Relaxed crystal structures

LiSr2TiN3 (P4/nmm), relaxed in r2SCAN:
{"group": "P4/nmm", "origin": 2, "cell": {"a": 3.832, "c": 13.889}, "sites": [["N", "2b", 0.75, 0.25, 0.5], ["Ti", "2c", 0.25, 0.25, 0.4518], ["N", "2c", 0.25, 0.25, 0.3197], ["Sr", "2c", 0.25, 0.25, 0.6945], ["Sr", "2c", 0.25, 0.25, 0.1345], ["N", "2c", 0.25, 0.25, 0.9107], ["Li", "2a", 0.75, 0.25, 0]]}

SrVN2 (P4/nmm), relaxed in r2SCAN:
{"group": "P4/nmm", "origin": 2, "cell": {"a": 3.831, "c": 7.58}, "sites": [["Sr", "2c", 0.25, 0.25, 0.8276], ["V", "2c", 0.25, 0.25, 0.4074], ["N", "2b", 0.75, 0.25, 0.5], ["N", "2c", 0.25, 0.25, 0.1763]]}

SrVN2 (P4/nmm), no spin, relaxed in r2SCAN:
{"group": "P4/nmm", "origin": 2, "cell": {"a": 3.81, "c": 7.525}, "sites": [["Sr", "2c", 0.25, 0.25, 0.8308], ["V", "2c", 0.25, 0.25, 0.4172], ["N", "2b", 0.75, 0.25, 0.5], ["N", "2c", 0.25, 0.25, 0.1835]]}

Li3Sr3W2N7 (R-3m), relaxed in r2SCAN:
{"group": "R-3m", "cell": {"a": 10.728, "c": 7.905}, "sites": [["Li", "9d", 0.5, 0, 0.5], ["Sr", "9e", 0.5, 0, 0], ["W", "6c", 0, 0, 0.2395], ["N", "3a", 0, 0, 0], ["N", "18h", 0.0939, 0.9061, 0.6791]]}

Li2Sr2BN3 (P-6m2), relaxed in r2SCAN:
{"group": "P-6m2", "cell": {"a": 3.992, "c": 9.675}, "sites": [["N", "1a", 0, 0, 0], ["Li", "1c", "1/3", "2/3", 0], ["Li", "1e", "2/3", "1/3", 0], ["Sr", "2g", 0, 0, 0.2727], ["N", "2h", "1/3", "2/3", 0.3616], ["B", "1d", "1/3", "2/3", 0.5]]}

Sr3ZnTiN4 (P4/nmm), relaxed in r2SCAN:
{"group": "P4/nmm", "origin": 2, "cell": {"a": 3.867, "c": 20.469}, "sites": [["N", "2b", 0.75, 0.25, 0.5], ["Ti", "2c", 0.25, 0.25, 0.4674], ["N", "2c", 0.25, 0.25, 0.3781], ["Sr", "2c", 0.25, 0.25, 0.629], ["Sr", "2c", 0.25, 0.25, 0.2531], ["N", "2c", 0.25, 0.25, 0.7552], ["Zn", "2c", 0.25, 0.25, 0.8441], ["N", "2c", 0.25, 0.25, 0.9331], ["Sr", "2c", 0.25, 0.25, 0.057]]}

Li4Sr3Mn2N6 (C2/m), relaxed in r2SCAN:
{"group": "C2/m", "cell": {"a": 6.182, "b": 9.716, "c": 6.208, "beta": 89.8}, "sites": [["Sr", "4g", 0, 0.3153, 0], ["Sr", "2d", 0.5, 0, 0.5], ["Mn", "4i", 0.111, 0, 0.1655], ["N", "8j", 0.2001, 0.1533, 0.2964], ["N", "4i", 0.1976, 0, 0.8673], ["Li", "8j", 0.1348, 0.1698, 0.6239]]}
